Relaxed crystal structures

HfTaNi6 (P-6m2), relaxed in r2SCAN:
{"group": "P-6m2", "cell": {"a": 5.156, "c": 4.26}, "sites": [["Hf", "1a", 0, 0, 0], ["Ta", "1d", "1/3", "2/3", 0.5], ["Ni", "3j", 0.5047, 0.4953, 0], ["Ni", "3k", 0.8246, 0.1754, 0.5]]}

Ni6ZnSb (P-6m2), relaxed in r2SCAN:
{"group": "P-6m2", "cell": {"a": 5.14, "c": 4.123}, "sites": [["Ni", "3j", 0.5075, 0.4925, 0], ["Ni", "3k", 0.8315, 0.1685, 0.5], ["Zn", "1a", 0, 0, 0], ["Sb", "1d", "1/3", "2/3", 0.5]]}

Ni6GeSb (P-6m2), relaxed in r2SCAN:
{"group": "P-6m2", "cell": {"a": 5.131, "c": 4.146}, "sites": [["Ni", "3j", 0.5051, 0.4949, 0], ["Ni", "3k", 0.8339, 0.1661, 0.5], ["Ge", "1a", 0, 0, 0], ["Sb", "1d", "1/3", "2/3", 0.5]]}

Ni6ZnSb (Fm-3m), relaxed in r2SCAN:
{"group": "Fm-3m", "cell": {"a": 7.227}, "sites": [["Zn", "4a", 0, 0, 0], ["Sb", "4b", 0.5, 0.5, 0.5], ["Ni", "24d", 0, 0.25, 0.25]]}

NbWNi6 (Pmm2), relaxed in r2SCAN:
{"group": "Pmm2", "cell": {"a": 4.216, "b": 5.019, "c": 4.459}, "sites": [["Nb", "1a", 0, 0, 0], ["W", "1d", 0.5, 0.5, 0.3026], ["Ni", "1b", 0, 0.5, 0.9859], ["Ni", "1c", 0.5, 0, 0.3312], ["Ni", "2g", 0, 0.2559, 0.4924], ["Ni", "2h", 0.5, 0.254, 0.809]]}

TiNi6Cu (P4/mmm), relaxed in r2SCAN:
{"group": "P4/mmm", "cell": {"a": 5.024, "c": 3.505}, "sites": [["Ti", "1a", 0, 0, 0], ["Ni", "2f", 0, 0.5, 0], ["Ni", "4k", 0.2529, 0.2529, 0.5], ["Cu", "1c", 0.5, 0.5, 0]]}

VWNi6 (Pmm2), relaxed in r2SCAN:
{"group": "Pmm2", "cell": {"a": 4.142, "b": 4.952, "c": 4.382}, "sites": [["V", "1a", 0, 0, 0], ["W", "1d", 0.5, 0.5, 0.305], ["Ni", "1b", 0, 0.5, 0.9825], ["Ni", "1c", 0.5, 0, 0.3144], ["Ni", "2g", 0, 0.2477, 0.4913], ["Ni", "2h", 0.5, 0.2462, 0.8109]]}

Ni6GaAs (P4/mmm), relaxed in r2SCAN:
{"group": "P4/mmm", "cell": {"a": 3.534, "c": 7.096}, "sites": [["Ni", "1a", 0, 0, 0], ["Ni", "1b", 0, 0, 0.5], ["Ni", "4i", 0, 0.5, 0.2516], ["Ga", "1c", 0.5, 0.5, 0], ["As", "1d", 0.5, 0.5, 0.5]]}

VWNi6 (P4/mmm), relaxed in r2SCAN:
{"group": "P4/mmm", "cell": {"a": 3.521, "c": 7.257}, "sites": [["V", "1a", 0, 0, 0], ["W", "1d", 0.5, 0.5, 0.5], ["Ni", "1b", 0, 0, 0.5], ["Ni", "1c", 0.5, 0.5, 0], ["Ni", "4i", 0, 0.5, 0.2468]]}
